Relaxed surfaces of PbHf3O8 (P2)

Miller indices refer to the conventional cell with roughly a = 4.9 Å, b = 5.8 Å, c = 5.3 Å, beta = 90.3°. A slab's termination, or an adsorbate's site, needn't be the most stable one. Unless it was free, the lattice is the bulk crystal's, which may come from another functional.

A (010) slab (6 Hf, 16 O and 2 Pb atoms), relaxed in r2SCAN with the first 12 atoms held:
24
Lattice="4.9467 0 0 0.0281 5.2682 0 0 0 25.3592" pbc="T T F"
O 1.387 0.944 10.319
O 3.588 4.324 10.319
Hf 2.487 2.634 10.786
Pb 0 0 11.616
O 3.817 1.784 12.063
O 1.158 3.484 12.063
O 1.138 0.946 13.296
O 3.837 4.322 13.296
Hf 0.014 2.634 13.744
Hf 2.473 0 14.513
O 3.596 1.704 14.938
O 1.378 3.564 14.938
O 1.214 1.17 7.52
O 3.761 4.098 7.52
Hf 0.014 2.634 8.172
Hf 2.473 0 8.592
O 3.609 1.639 9.186
O 1.366 3.63 9.186
O 1.362 0.991 16.095
O 3.613 4.277 16.095
Hf 2.487 2.634 16.594
Pb 0 0 17.341
O 3.708 1.558 17.838
O 1.267 3.71 17.838

A (100) slab (18 Hf, 48 O and 6 Pb atoms), relaxed in r2SCAN with the first 28 atoms held:
72
Lattice="5.2683 0 0 0 11.5925 0 0 0 29.84" pbc="T T F"
Hf 2.661 1.049 12.447
Pb 0.026 4.717 12.447
Hf 2.661 6.845 12.447
Pb 0.026 10.513 12.447
O 0.979 0.6 13.58
O 3.517 5.163 13.586
O 0.979 6.397 13.58
O 3.517 10.96 13.586
O 3.598 2.242 13.806
O 0.978 3.419 13.829
O 3.598 8.039 13.806
O 0.978 9.215 13.829
Hf 0.04 1.817 14.92
Hf 2.674 3.887 14.92
Hf 0.04 7.613 14.92
Hf 2.674 9.683 14.92
O 1.75 2.242 16.034
O 4.369 3.419 16.011
O 1.75 8.039 16.034
O 4.369 9.215 16.011
O 4.369 0.6 16.26
O 1.831 5.163 16.254
O 4.369 6.397 16.26
O 1.831 10.96 16.254
Hf 2.687 1.049 17.393
Pb 0.053 4.717 17.393
Hf 2.687 6.845 17.393
Pb 0.053 10.513 17.393
Pb 0.157 10.738 7.502
O 4.117 2.136 8.381
O 3.942 6.565 8.519
O 1.12 0.781 8.674
O 3.606 7.98 8.713
O 3.493 10.791 8.725
O 1.815 3.61 8.794
O 0.943 9.227 8.905
O 1.35 6.293 9.042
Hf 2.963 1.003 9.4
Hf 0.386 2.561 9.564
Hf 2.749 5.127 9.634
Hf 0.088 7.557 9.803
Hf 2.627 9.459 10.029
O 4.472 3.807 10.669
O 1.808 2.013 10.959
O 4.197 0.752 11.105
O 4.367 9.16 11.11
O 4.21 6.391 11.181
O 1.685 8.006 11.156
O 1.872 10.898 11.264
O 1.862 5.138 11.43
O 3.486 10.934 18.41
O 3.476 5.102 18.576
O 1.138 0.595 18.659
O 3.663 2.209 18.684
O 0.98 3.364 18.73
O 1.15 6.548 18.735
O 3.539 7.809 18.881
O 0.875 9.603 19.171
Hf 2.721 3.663 19.811
Hf 5.259 1.761 20.037
Hf 2.598 10.923 20.206
Hf 4.962 8.358 20.276
Hf 2.384 6.799 20.44
O 3.998 0.497 20.798
O 4.405 3.431 20.935
O 3.532 9.406 21.046
O 1.742 2.184 21.127
O 1.854 4.994 21.115
O 4.227 6.578 21.166
O 1.405 0.769 21.321
O 1.23 7.933 21.459
Pb 5.191 4.941 22.338

A (111) slab (12 Hf, 32 O and 4 Pb atoms), relaxed in r2SCAN with the first 20 atoms held:
48
Lattice="7.2074 0 0 3.3759 6.8316 0 0 0 26.6361" pbc="T T F"
O 3.291 1.641 11.102
Hf 5.292 1.847 11.619
Hf 6.98 5.211 11.587
O 7.292 1.291 11.662
O 8.508 6.502 11.931
Hf 1.688 2.498 12.026
Pb 3.376 5.916 12.027
O 5.451 6.087 12.595
O 3.12 3.937 12.747
O 7.464 3.779 13
O 5.04 1.996 13.636
O 2.167 1.81 13.934
O 3.291 6.559 14.169
Hf 3.604 3.298 14.655
O 7.292 6.209 14.73
Hf 5.292 6.764 14.687
O 5.132 4.588 14.999
Hf 5.519 0.585 15.093
Pb 7.207 4.002 15.094
O 2.075 4.174 15.663
O 4.636 5.783 7.604
O 9.011 5.591 7.855
O 6.782 3.528 7.986
O 3.486 3.151 8.424
Hf 10.421 6.823 8.507
O 1.359 1.564 8.608
Hf 8.633 3.794 8.584
Hf 5.187 4.334 8.811
Pb 3.379 1.018 8.998
O 5.457 1.153 9.454
O 6.55 5.835 9.672
O 3.696 5.63 9.991
O 8.455 3.905 10.574
O 5.592 3.694 10.857
O 6.966 2.03 15.83
O 4.073 1.881 16.069
O 1.668 0.121 16.664
O 9.383 6.709 16.98
O 7.13 4.622 17.29
Hf 9.148 4.801 17.581
Hf 7.359 1.419 17.872
O 3.883 4.282 18.014
Hf 5.474 5.745 18.144
Pb 3.856 2.022 18.209
O 1.757 2.719 18.219
O 5.829 2.246 18.778
O 3.587 0.051 18.867
O 4.093 6.81 19.084

A (11-1) slab (12 Hf, 32 O and 4 Pb atoms), relaxed in r2SCAN with the first 20 atoms held:
48
Lattice="7.2459 0 0 -3.3963 6.8214 0 0 0 26.7082" pbc="T T F"
O 1.757 1.199 11.069
Hf -0.227 1.406 11.622
O 5.035 0.819 11.681
Hf -1.925 4.868 11.653
O 3.708 6.069 11.983
Pb 3.396 2.111 12.059
Hf 1.698 5.521 12.058
O -0.312 5.696 12.583
O 1.927 3.633 12.794
O 4.866 3.445 13.096
O 0.068 1.674 13.612
O 2.875 1.412 14.033
O 1.757 6.124 14.125
Hf 1.472 2.972 14.709
O -2.21 5.744 14.737
Hf -0.227 6.331 14.678
O -0.142 4.172 15.039
Pb 6.793 0.215 15.115
Hf 5.094 3.624 15.114
O 3.085 3.8 15.639
O 5.339 3.245 7.878
O 2.899 5.269 7.872
O -0.045 6 7.944
O 1.562 2.692 8.434
Hf 3.541 3.528 8.663
Hf 1.836 6.669 8.749
Pb -0.189 3.999 8.784
O 3.704 1.393 9.002
Hf 1.839 0.58 9.078
O -0.285 0.772 9.468
O -1.752 5.509 9.771
O 1.366 5.334 10.113
O 3.764 3.658 10.638
O -0.588 3.285 10.884
O 5.363 1.773 15.863
O 1.049 1.56 16.155
O 0.09 6.686 16.602
O 2.871 6.296 17.049
O -2.093 4.239 17.25
Hf 3.13 4.373 17.583
Hf 4.92 1.085 17.872
O 1.174 3.85 17.975
Hf 1.187 1.649 18.132
O 3.252 2.345 18.24
Pb -0.43 5.327 18.185
O -0.691 1.852 18.672
O -1.938 6.638 18.827
O 1.084 6.443 19.135
